Relaxed structures from a DFT study of these cases:
- an O vacancy with added N near the interface of amorphous Al2O3 on amorphous InGaZn4O7
- an O vacancy near the interface of amorphous Al2O3 on amorphous InGaZn4O7

They can include metastable forms and reference structures, such as a clean host or a free molecule. Learned potentials proposed many of the starting structures, and made any amorphous part.

A periodic cell (Al52Ga11In11NO154Zn44, charge +4, net moment 1 μB), relaxed in r2SCAN:
273
Lattice="11 0 0 0 11 0 0 0 25.5228" pbc="T T T"
O 2.217 0.262 0.024
Al 3.647 1.305 0.018
O 5.498 3.762 0.13
Zn 3.567 4.276 0.057
Zn 0.586 1.272 0.178
Zn 2.433 6.817 0.182
O 8.617 7.746 0.236
Al 10.713 4.526 0.333
Zn 10.581 7.858 0.45
Zn 5.13 8.647 0.418
Ga 6.681 0.471 0.505
O 7.04 9.703 0.614
In 7.621 5.835 0.688
O 3.224 8.747 0.763
Zn 8.658 2.302 1.362
O 3.008 5.546 1.424
O 6.045 7.214 1.472
O 3.954 1.868 1.678
O 10.454 1.541 1.819
O 7.795 3.968 2.033
O 6.916 1.343 2.11
O 10.857 4.429 2.132
O 0.811 7.608 2.144
In 5.758 3.157 2.194
In 7.753 8.459 2.193
Zn 4.457 6.535 2.338
Zn 1.323 5.721 2.482
Zn 2.328 8.852 2.536
O 8.673 6.587 2.623
Zn 10.654 10.887 2.762
Ga 3.064 0.944 2.998
O 1.677 10.667 3.001
O 9.526 9.357 3.078
Zn 0.357 2.755 3.165
O 4.931 4.857 3.188
In 8.975 4.774 3.615
Zn 10.466 7.668 3.558
O 3.788 7.924 3.595
O 6.969 9.658 3.723
O 4.407 0.006 3.848
Zn 6.38 0.672 3.871
O 2.184 2.379 3.86
O 5.526 2.518 4.34
Zn 5.181 9.116 4.296
O 1.933 5.452 4.38
In 3.482 3.889 4.488
Zn 5.917 5.688 4.62
O 10.24 3.369 4.72
Ga 8.682 10.048 4.715
O 10.327 0.212 4.812
O 0.977 8.456 4.897
O 9.949 6.359 5.048
Zn 2.586 7.258 4.997
Zn 1.143 10.416 4.969
O 7.622 4.927 5.289
O 6.529 7.354 5.331
O 7.695 0.484 5.46
Zn 4.272 0.564 5.7
In 0.385 4.878 5.727
Zn 9.454 1.64 5.911
O 4.66 4.774 5.914
Ga 8.244 6.851 5.909
O 9.004 8.732 6.012
In 6.464 3.226 6.131
O 2.435 0.135 6.248
O 4.99 9.692 6.255
In 10.915 8.117 6.645
O 1.756 3.579 6.686
Zn 5.239 7.803 6.701
Zn 1.542 1.672 6.834
O 3.234 7.59 6.796
O 5.368 1.453 6.992
Zn 6.586 10.791 6.953
O 8.305 2.642 7.187
O 0.509 6.226 7.427
Zn 3.109 9.556 7.352
O 10.796 1.411 7.592
Zn 4.49 5.271 7.751
O 8.645 6.847 7.767
O 1.083 9.234 7.999
O 5.804 3.889 8.162
O 5.549 6.803 8.34
Zn 2.192 6.953 8.292
Zn 4.502 2.337 8.477
Ga 1.819 3.824 8.524
O 6.964 9.816 8.549
Zn 9.823 2.788 8.57
Zn 0.24 10.867 8.665
Zn 7.234 2.806 8.847
Zn 10.04 5.737 8.817
O 2.652 2.237 9.018
O 2.969 5.172 8.974
Zn 7.123 5.901 8.969
In 8.62 8.614 9.027
O 4.197 9.683 9.183
Zn 5.744 8.445 9.337
O 0.186 4.074 9.355
O 8.43 4.588 9.39
O 9.601 10.317 9.723
O 5.751 1.848 9.986
O 10.295 7.239 10.113
O 2.47 7.477 10.143
O 8.661 2.212 10.16
Zn 5.473 10.912 10.193
O 7.347 7.485 10.315
O 1.224 0.14 10.399
In 2.639 9.588 10.569
Ga 8.457 0.475 10.704
Zn 3.107 5.375 10.938
Ga 0.862 7.299 11.063
In 2.294 1.815 11.169
Ga 8.313 3.879 11.168
O 6.999 10.601 11.339
Ga 5.368 2.897 11.432
Zn 0.187 4.425 11.355
O 3.848 0.142 11.503
O 3.66 3.554 11.466
O 6.504 4.354 11.482
Zn 10.735 10.195 11.473
Zn 8.756 7.136 11.662
O 5.034 7.672 11.747
O 9.452 5.189 11.854
O 1.095 8.883 11.965
O 0.547 2.689 12.057
O 1.462 5.787 12.067
N 4.761 6.611 12.075
O 9.489 0.452 12.285
O 9.342 8.769 12.529
O 8.341 2.84 12.876
Zn 7.923 9.977 12.944
Zn 6.605 5.483 13.049
O 5.562 1.844 13.11
Ga 10.04 2.066 13.092
Al 4.198 0.565 13.177
O 2.932 1.726 13.459
Zn 10.86 8.643 13.666
Zn 9.563 5.438 13.833
O 7.965 6.545 13.767
O 2.869 7.482 13.897
Al 1.767 6.065 14.014
Zn 1.407 2.785 14.074
Zn 4.177 3.241 14.091
Ga 7.049 2.541 14.153
O 0.058 6.779 14.203
O 4.149 10.173 14.237
O 10.474 3.85 14.343
O 2.665 4.464 14.256
O 0.024 1.372 14.434
O 6.136 4.19 14.403
O 5.881 8.101 14.48
O 1.116 9.765 14.619
O 7.104 10.449 14.591
Al 2.732 9.111 14.674
Zn 4.38 7.139 15.143
Al 7.436 7.477 15.266
Al 5.619 9.708 15.313
Al 0.252 0.051 15.489
O 7.718 1.808 15.697
Al 8.025 0.087 15.944
O 1.568 5.916 15.913
O 9.639 10.371 15.892
Al 10.964 6.749 16.049
O 9.106 7.73 15.991
O 4.635 3.08 16.064
Al 10.659 3.712 16.085
O 1.409 3.157 16.229
Al 2.655 4.485 16.169
Al 5.907 4.631 16.178
O 4.224 5.589 16.22
O 6.665 6.307 16.342
O 3.259 8.648 16.296
O 5.328 0.029 16.607
O 10.034 5.338 16.603
O 6.636 8.841 16.743
O 0.908 0.451 16.985
O 7.421 4.054 17.02
O 0.415 8.234 16.993
Al 9.796 8.991 17.013
Al 4.844 1.687 17.139
O 9.809 2.753 17.237
Al 1.597 1.899 17.539
Al 7.959 2.37 17.553
Al 8.585 5.235 17.646
Al 2.076 8.628 17.649
O 7.758 0.085 17.725
O 3.282 1.449 17.929
Al 3.661 6.052 17.905
Al 6.485 7.367 17.925
O 2.97 4.462 17.994
Al 6.16 10.188 18.042
O 6.153 2.283 18.203
O 2.545 7.185 18.546
O 5.201 6.293 18.613
O 7.855 6.512 18.633
O 9.478 9.394 18.694
O 2.282 9.945 18.782
O 1.075 2.796 18.959
Al 10.205 2.979 19.149
O 5.89 8.71 19.052
Al 3.38 0.248 19.246
O 8.775 1.86 19.17
O 9.238 4.497 19.155
O 5.152 0.082 19.347
Al 8.989 0.104 19.304
Al 2.478 3.977 19.65
Al 5.816 2.991 19.764
O 1.154 5.251 20.023
O 0.749 8.338 20.108
Al 10.019 8.428 20.077
O 4.002 2.991 20.151
O 6.563 4.554 20.17
Al 8.262 5.532 20.234
O 10.707 0.21 20.25
Al 5.308 5.771 20.31
Al 2.004 6.935 20.303
Al 1.214 10.068 20.386
O 9.418 6.899 20.523
O 3.607 5.494 20.623
Al 5.033 8.546 20.607
O 7.767 10.693 20.554
O 2.485 0.326 20.766
Al 6.14 0.253 20.931
O 10.541 3.002 20.979
O 3.303 8.255 20.956
O 5.991 1.984 21.191
O 5.906 7.109 21.265
Al 0.519 4.399 21.419
O 9.539 9.12 21.649
Al 10.768 1.387 21.674
O 5.301 9.888 21.68
Al 4.371 2.535 21.887
O 2.144 3.754 21.977
O 8.365 5.519 22.083
O 1.823 6.575 22.118
Al 9.043 7.261 22.234
Al 8.432 10.412 22.242
O 0.982 9.988 22.337
O 9.244 1.069 22.496
Al 3.274 5.284 22.505
Al 2.38 0.242 22.559
Al 2.962 8.023 22.733
O 4.003 1.06 22.768
O 4.739 4.044 22.795
O 1.107 1.548 22.912
O 6.854 0.248 22.98
O 10.778 4.799 22.983
O 7.657 7.896 23.072
O 4.207 6.787 23.163
Al 5.986 7.195 23.165
O 10.442 7.46 23.322
O 7.565 3.335 23.405
Al 8.961 4.533 23.375
Al 10.653 9.27 23.394
Al 5.086 10.484 23.411
Al 7.912 1.61 23.526
O 3.272 9.786 23.492
Al 1.647 3.197 23.73
Al 0.805 6.313 23.659
O 9.005 9.914 23.91
Al 6.057 4.175 24.011
O 2.296 5.033 24.078
O 5.77 8.828 24.134
O 1.927 7.825 24.199
O 6.523 5.841 24.279
Al 7.758 8.86 24.604
O 3.033 2.665 24.696
Al 2.144 9.521 25.016
O 5.075 0.353 25.1
O 0.408 3.101 25.079
O 9.095 4.702 25.147
O 0.33 9.516 25.103
O 8.048 1.429 25.254
O 0.404 6.094 25.455

A periodic cell (Al52Ga11In11NO154Zn44, charge +2, net moment 1 μB), relaxed in r2SCAN:
273
Lattice="11 0 0 0 11 0 0 0 25.5228" pbc="T T T"
Al 3.626 1.349 0.049
O 2.19 0.311 0.052
O 5.518 3.849 0.141
Zn 3.589 4.362 0.062
Zn 0.559 1.324 0.176
Zn 2.369 6.867 0.207
O 8.584 7.778 0.202
Al 10.681 4.59 0.346
Zn 5.099 8.662 0.381
Ga 6.665 0.508 0.499
Zn 10.549 7.91 0.455
O 7.012 9.738 0.596
In 7.583 5.855 0.658
O 3.204 8.799 0.773
Zn 8.649 2.305 1.396
O 2.996 5.602 1.439
O 6.018 7.233 1.442
O 3.979 1.866 1.709
O 10.448 1.557 1.832
O 7.796 3.99 2.03
O 6.908 1.362 2.11
O 10.847 4.479 2.142
O 0.812 7.628 2.133
In 5.755 3.195 2.216
In 7.74 8.479 2.154
Zn 4.456 6.559 2.36
Zn 1.333 5.746 2.529
O 8.658 6.613 2.602
Zn 2.338 8.859 2.575
Zn 10.699 10.903 2.787
Ga 3.072 0.946 3.03
O 9.53 9.378 3.016
O 1.689 10.665 3.055
Zn 0.353 2.783 3.156
O 4.908 4.888 3.232
In 8.962 4.808 3.617
Zn 10.464 7.69 3.561
O 3.783 7.926 3.629
O 6.956 9.635 3.7
O 2.177 2.4 3.831
Zn 6.34 0.669 3.857
O 4.405 10.999 3.88
O 5.538 2.544 4.321
O 1.943 5.452 4.41
Zn 5.219 9.048 4.383
In 3.472 3.87 4.535
O 10.218 3.364 4.702
Zn 5.836 5.726 4.708
Ga 8.676 10.041 4.658
O 10.336 0.178 4.816
O 0.962 8.411 4.902
O 9.953 6.333 5.043
Zn 2.607 7.266 5.064
Zn 1.133 10.369 5.059
O 7.595 4.971 5.284
O 7.707 0.492 5.382
O 6.446 7.375 5.434
Zn 4.238 0.501 5.746
In 0.386 4.829 5.734
Zn 9.484 1.607 5.916
Ga 8.196 6.853 5.904
O 8.969 8.686 5.898
O 4.661 4.709 5.98
In 6.474 3.222 6.129
O 2.432 0.086 6.327
O 5.007 9.704 6.282
In 10.83 8.007 6.629
O 1.779 3.547 6.682
O 5.386 1.453 6.947
O 3.281 7.558 6.855
Zn 6.643 10.812 6.886
Zn 1.595 1.62 7.043
Zn 5.323 7.943 6.971
O 8.293 2.593 7.153
O 0.519 6.143 7.441
Zn 3.037 9.485 7.469
O 10.776 1.363 7.62
O 8.693 6.858 7.75
Zn 4.517 5.223 7.818
O 0.999 9.185 7.862
O 5.863 3.837 8.207
Zn 2.189 6.89 8.303
O 5.601 6.721 8.413
Zn 4.534 2.291 8.471
Ga 1.867 3.852 8.521
O 6.984 9.837 8.467
Zn 9.821 2.784 8.569
Zn 0.193 10.753 8.65
Zn 7.231 2.631 8.839
O 2.651 2.18 8.897
Zn 10.078 5.705 8.883
Zn 7.181 5.758 8.961
O 3.032 5.13 9.086
In 8.484 8.554 9.095
O 8.529 4.479 9.344
O 4.252 9.49 9.294
O 0.245 4.003 9.368
O 9.606 10.191 9.746
O 5.744 1.609 9.904
Zn 5.452 7.919 9.92
Zn 5.761 10.631 9.856
O 8.665 2.094 10.133
O 2.372 7.531 10.072
O 10.29 7.173 10.182
O 1.291 10.958 10.308
O 7.379 7.305 10.366
Ga 8.528 0.381 10.769
In 2.774 9.466 10.806
In 2.3 1.664 11.02
Zn 3.362 5.242 11.118
Ga 0.886 7.213 11.09
Ga 8.374 3.745 11.157
O 7.058 10.464 11.315
Ga 5.42 2.583 11.431
O 6.553 4.056 11.415
Zn 0.326 4.314 11.368
Zn 10.787 10.075 11.447
O 3.699 3.255 11.472
O 3.681 0.137 11.74
Zn 8.804 7.014 11.715
O 4.828 7.624 11.745
O 9.559 5.019 11.796
O 0.693 2.571 12.076
O 1.527 5.717 12.065
N 4.724 6.335 12.098
O 1.081 8.784 12.052
O 9.621 0.375 12.265
O 9.307 8.661 12.641
Zn 6.403 5.44 12.823
O 8.441 2.715 12.871
Zn 7.811 9.784 12.973
O 5.654 1.658 13.117
Ga 10.148 1.972 13.105
Al 4.187 0.474 13.389
O 7.977 6.281 13.618
Zn 10.887 8.597 13.722
Zn 9.619 5.277 13.765
O 2.84 7.468 13.93
O 3.147 1.662 14.048
Al 1.798 6.02 13.996
Ga 7.103 2.485 14.108
Zn 1.525 2.685 14.116
Zn 4.276 3.247 14.07
O 2.707 4.446 14.201
O 0.075 6.687 14.199
Zn 4.651 6.887 14.249
O 10.547 3.739 14.341
O 6.156 4.113 14.341
O 0.16 1.242 14.397
O 6.135 8.117 14.395
O 4.167 9.991 14.386
O 7.122 10.513 14.597
O 1.16 9.625 14.807
Al 2.777 8.93 14.909
Al 7.589 7.297 15.051
Al 5.712 9.665 15.325
Al 0.299 10.995 15.543
O 7.758 1.845 15.702
Al 8.046 0.134 15.949
O 4.361 5.766 15.91
O 1.656 5.928 15.924
O 9.114 7.776 15.864
O 9.647 10.393 15.925
Al 0.029 6.719 16.04
O 4.559 3.256 16.142
Al 10.708 3.745 16.089
Al 2.84 4.465 16.103
Al 5.909 4.707 16.104
O 1.464 3.208 16.217
O 6.903 6.293 16.32
O 10.004 5.364 16.549
O 5.313 0.132 16.586
O 3.172 8.372 16.552
O 6.501 8.933 16.787
O 0.872 0.489 17.047
O 7.374 4.057 16.996
Al 9.731 8.976 16.994
Al 4.812 1.776 17.114
O 0.324 8.186 17.076
O 9.836 2.783 17.221
Al 3.546 6.529 17.434
Al 1.576 1.96 17.51
Al 7.944 2.422 17.544
Al 8.455 5.355 17.525
O 7.737 0.139 17.728
Al 1.911 8.652 17.831
O 3.253 1.525 17.92
O 3.078 4.775 17.858
Al 6.459 7.497 17.889
Al 6.101 10.289 18.041
O 6.123 2.317 18.212
O 5.059 6.529 18.417
O 7.795 6.61 18.624
O 2.448 7.212 18.631
O 9.434 9.441 18.676
O 2.231 10.039 18.83
O 1.088 2.963 18.873
Al 10.187 3.086 19.092
O 9.172 4.58 19.065
O 5.944 8.834 19.113
O 8.774 1.931 19.154
Al 8.952 0.169 19.277
Al 3.326 0.352 19.257
O 5.084 0.155 19.359
Al 2.502 4.192 19.418
Al 5.73 3.104 19.726
O 3.918 3.134 20.07
O 6.462 4.691 20.056
O 1.159 5.29 20.052
Al 5.211 5.936 20.1
O 0.726 8.416 20.116
Al 9.996 8.5 20.062
Al 8.22 5.609 20.165
O 10.671 0.257 20.256
Al 2.031 6.963 20.338
Al 1.182 10.143 20.419
O 9.386 6.971 20.487
O 3.578 5.611 20.634
Al 5.015 8.662 20.609
O 7.732 10.812 20.556
O 2.43 0.439 20.788
Al 6.093 0.374 20.918
O 10.563 3.04 20.93
O 3.281 8.361 20.987
O 5.866 2.099 21.164
O 5.843 7.176 21.21
Al 0.601 4.367 21.42
O 9.504 9.187 21.638
Al 10.744 1.44 21.666
O 5.272 10.002 21.688
Al 4.2 2.668 21.843
O 8.365 5.552 22.035
O 2.213 3.758 22.07
O 1.819 6.635 22.141
Al 9.022 7.304 22.197
Al 8.398 10.49 22.224
O 0.948 10.064 22.354
O 9.229 1.136 22.506
Al 3.292 5.359 22.517
Al 2.342 0.327 22.582
O 3.939 1.173 22.78
O 4.711 4.112 22.81
Al 2.949 8.099 22.751
O 6.826 0.347 22.978
O 1.055 1.616 22.952
O 10.803 4.814 22.961
O 7.632 7.933 23.032
Al 5.965 7.238 23.107
O 4.192 6.866 23.181
Al 8.967 4.582 23.338
O 10.419 7.505 23.293
O 7.561 3.392 23.395
Al 10.612 9.322 23.386
Al 5.058 10.58 23.405
Al 7.901 1.673 23.538
O 3.244 9.867 23.51
Al 0.789 6.364 23.65
Al 1.636 3.27 23.788
O 8.958 9.963 23.893
Al 6.045 4.225 23.986
O 2.294 5.115 24.112
O 5.76 8.891 24.105
O 6.509 5.894 24.238
O 1.902 7.893 24.21
Al 7.714 8.895 24.572
O 2.999 2.733 24.781
Al 2.114 9.575 25.031
O 5.056 0.42 25.094
O 0.381 3.163 25.113
O 9.081 4.764 25.116
O 0.291 9.57 25.101
O 8.035 1.478 25.263
O 0.364 6.153 25.441

A periodic cell (Al52Ga11In11NO154Zn44, charge +3), relaxed in r2SCAN:
273
Lattice="11 0 0 0 11 0 0 0 25.5228" pbc="T T T"
O 2.203 0.278 0.028
Al 3.637 1.318 0.031
O 5.498 3.785 0.142
Zn 3.569 4.302 0.068
Zn 0.574 1.294 0.182
Zn 2.405 6.831 0.188
O 8.603 7.759 0.228
Al 10.695 4.55 0.337
Zn 5.113 8.647 0.41
Ga 6.67 0.48 0.512
Zn 10.566 7.875 0.461
O 7.024 9.711 0.61
In 7.604 5.84 0.688
O 3.21 8.765 0.766
Zn 8.652 2.293 1.384
O 2.998 5.566 1.431
O 6.028 7.219 1.467
O 3.965 1.857 1.691
O 10.451 1.54 1.828
O 7.793 3.967 2.037
O 6.916 1.338 2.121
O 10.851 4.443 2.133
O 0.807 7.612 2.144
In 5.756 3.158 2.212
In 7.747 8.463 2.185
Zn 4.454 6.533 2.354
Zn 1.323 5.725 2.502
O 8.654 6.585 2.611
Zn 2.326 8.855 2.552
Zn 10.666 10.889 2.784
Ga 3.068 0.941 3.015
O 1.679 10.666 3.029
O 9.525 9.358 3.066
Zn 0.356 2.762 3.166
O 4.911 4.852 3.208
In 8.975 4.779 3.618
Zn 10.471 7.678 3.572
O 3.78 7.922 3.603
O 6.965 9.652 3.715
O 2.185 2.389 3.84
O 4.408 0 3.863
Zn 6.377 0.666 3.89
O 5.554 2.514 4.342
Zn 5.192 9.091 4.317
O 1.93 5.45 4.394
In 3.466 3.879 4.525
Zn 5.897 5.674 4.65
O 10.236 3.363 4.713
Ga 8.672 10.036 4.712
O 10.321 0.194 4.823
O 0.968 8.448 4.902
O 9.953 6.342 5.04
Zn 2.585 7.26 5.015
Zn 1.139 10.412 5.019
O 7.62 4.925 5.293
O 6.508 7.345 5.341
O 7.689 0.452 5.485
Zn 4.271 0.526 5.723
In 0.385 4.845 5.739
Zn 9.478 1.606 5.944
O 4.668 4.734 5.942
Ga 8.231 6.837 5.906
O 8.987 8.703 5.981
In 6.485 3.199 6.141
O 2.444 0.117 6.284
O 5.001 9.675 6.256
In 10.885 8.072 6.643
O 1.778 3.564 6.695
O 3.248 7.572 6.806
Zn 5.264 7.82 6.765
O 5.386 1.428 6.988
Zn 1.613 1.641 7.01
Zn 6.589 10.745 6.987
O 8.325 2.621 7.187
O 0.516 6.191 7.428
Zn 3.091 9.525 7.395
O 10.805 1.386 7.625
Zn 4.512 5.24 7.779
O 8.67 6.832 7.757
O 1.045 9.219 7.945
O 5.839 3.858 8.177
O 5.584 6.761 8.344
Zn 2.197 6.921 8.288
Zn 4.525 2.31 8.476
Ga 1.857 3.844 8.538
Zn 9.847 2.78 8.596
O 6.91 9.742 8.591
Zn 0.232 10.819 8.684
Zn 10.061 5.719 8.845
Zn 7.262 2.755 8.858
O 2.653 2.201 8.96
O 3.01 5.164 9.019
Zn 7.153 5.837 8.963
In 8.595 8.569 9.061
O 4.189 9.623 9.185
O 0.224 4.055 9.365
O 8.479 4.539 9.38
Zn 5.691 8.316 9.498
O 9.596 10.273 9.733
O 5.779 1.761 9.945
O 10.286 7.223 10.128
O 2.413 7.5 10.101
Zn 5.521 10.823 10.136
O 8.684 2.169 10.177
O 7.37 7.401 10.325
O 1.259 0.079 10.4
In 2.687 9.529 10.643
Ga 8.471 0.436 10.73
Zn 3.293 5.415 10.999
Ga 0.863 7.256 11.07
In 2.328 1.757 11.161
Ga 8.357 3.847 11.185
Ga 5.408 2.803 11.403
O 3.693 3.446 11.43
Zn 0.272 4.388 11.367
O 7.01 10.569 11.359
O 3.889 0.098 11.517
O 6.553 4.235 11.468
Zn 10.75 10.133 11.468
O 5.023 7.599 11.626
Zn 8.74 7.068 11.705
O 9.526 5.137 11.831
N 4.814 6.442 11.928
O 0.58 2.633 12.047
O 1.083 8.833 12
O 1.509 5.765 12.068
O 9.523 0.389 12.288
O 9.31 8.708 12.583
O 8.416 2.809 12.899
Zn 6.355 5.558 12.953
Zn 7.883 9.91 12.971
O 5.596 1.804 13.117
Ga 10.086 1.994 13.064
Al 4.223 0.523 13.196
O 2.953 1.681 13.475
O 7.942 6.4 13.686
Zn 10.856 8.61 13.691
Zn 9.578 5.379 13.81
O 2.869 7.484 13.912
Zn 4.208 3.226 13.995
Al 1.801 6.036 14.002
Ga 7.085 2.555 14.136
Zn 1.433 2.768 14.075
O 2.708 4.447 14.214
O 0.095 6.748 14.232
O 4.152 10.134 14.267
O 0.044 1.361 14.443
O 10.577 3.878 14.361
O 6.142 4.176 14.386
O 5.987 8.139 14.428
O 7.096 10.499 14.601
Al 2.731 9.084 14.73
O 1.111 9.742 14.65
Zn 4.492 7.085 14.893
Al 7.494 7.393 15.132
Al 5.634 9.719 15.331
Al 0.252 0.042 15.501
O 7.724 1.842 15.711
O 1.661 5.873 15.93
O 9.054 7.779 15.928
O 9.63 10.397 15.91
Al 8.019 0.119 15.955
O 4.491 3.142 16.049
Al 10.722 3.758 16.101
Al 2.804 4.395 16.129
Al 5.933 4.695 16.134
O 4.286 5.646 16.128
Al 0.082 6.716 16.063
O 1.456 3.149 16.224
O 6.718 6.344 16.312
O 3.228 8.641 16.354
O 5.303 0.106 16.592
O 10.066 5.383 16.625
O 6.49 8.904 16.775
O 0.898 0.447 17.003
O 7.423 4.097 16.996
O 0.39 8.226 17
Al 9.765 8.981 16.987
Al 4.801 1.743 17.117
O 9.829 2.804 17.228
Al 1.579 1.907 17.536
Al 7.956 2.425 17.531
Al 8.574 5.295 17.622
O 7.729 0.095 17.731
Al 2.039 8.674 17.678
Al 3.61 6.182 17.752
O 3.26 1.483 17.942
Al 6.461 7.437 17.898
O 3.032 4.543 17.961
Al 6.108 10.236 18.042
O 6.122 2.344 18.17
O 5.133 6.398 18.552
O 7.819 6.554 18.617
O 2.492 7.216 18.554
O 9.466 9.411 18.675
O 2.26 9.984 18.812
O 1.073 2.854 18.931
O 8.77 1.89 19.137
Al 10.195 3.024 19.129
O 9.205 4.533 19.14
O 5.921 8.768 19.1
Al 8.962 0.127 19.277
Al 3.356 0.293 19.264
O 5.124 0.13 19.356
Al 2.487 4.045 19.581
Al 5.774 3.034 19.741
O 1.149 5.268 20.025
O 3.967 3.029 20.138
O 6.513 4.608 20.123
O 0.731 8.365 20.126
Al 10.002 8.46 20.069
Al 8.225 5.57 20.213
Al 5.262 5.836 20.236
O 10.687 0.231 20.25
Al 2.003 6.955 20.306
Al 1.194 10.097 20.401
O 9.386 6.934 20.505
O 3.587 5.527 20.629
Al 5.029 8.586 20.617
O 7.758 10.747 20.556
O 2.457 0.368 20.784
Al 6.126 0.297 20.93
O 10.54 3.02 20.961
O 3.295 8.286 20.964
O 5.959 2.03 21.174
O 5.881 7.127 21.255
Al 0.535 4.399 21.42
O 9.517 9.147 21.645
Al 10.757 1.409 21.671
O 5.287 9.931 21.686
Al 4.33 2.575 21.878
O 2.148 3.769 22.016
O 8.351 5.536 22.066
O 1.813 6.597 22.123
Al 9.027 7.283 22.22
Al 8.421 10.448 22.236
O 0.96 10.021 22.348
O 9.238 1.099 22.506
Al 3.269 5.307 22.511
Al 2.361 0.274 22.574
Al 2.951 8.046 22.738
O 3.982 1.098 22.775
O 4.722 4.063 22.808
O 1.086 1.575 22.928
O 6.841 0.288 22.977
O 10.77 4.816 22.973
O 7.641 7.906 23.066
O 4.194 6.811 23.171
Al 5.972 7.206 23.153
O 10.427 7.48 23.309
O 7.555 3.357 23.406
Al 8.95 4.559 23.364
Al 10.633 9.29 23.396
Al 5.072 10.515 23.412
Al 7.905 1.635 23.537
O 3.256 9.813 23.497
Al 0.79 6.335 23.655
Al 1.638 3.224 23.751
O 8.982 9.934 23.905
Al 6.045 4.19 24.013
O 2.289 5.064 24.096
O 5.759 8.849 24.126
O 1.911 7.849 24.201
O 6.51 5.857 24.274
Al 7.739 8.872 24.597
O 3.014 2.688 24.73
Al 2.127 9.538 25.021
O 5.066 0.375 25.099
O 0.391 3.124 25.088
O 9.083 4.728 25.137
O 0.31 9.533 25.107
O 8.036 1.445 25.263
O 0.382 6.117 25.449
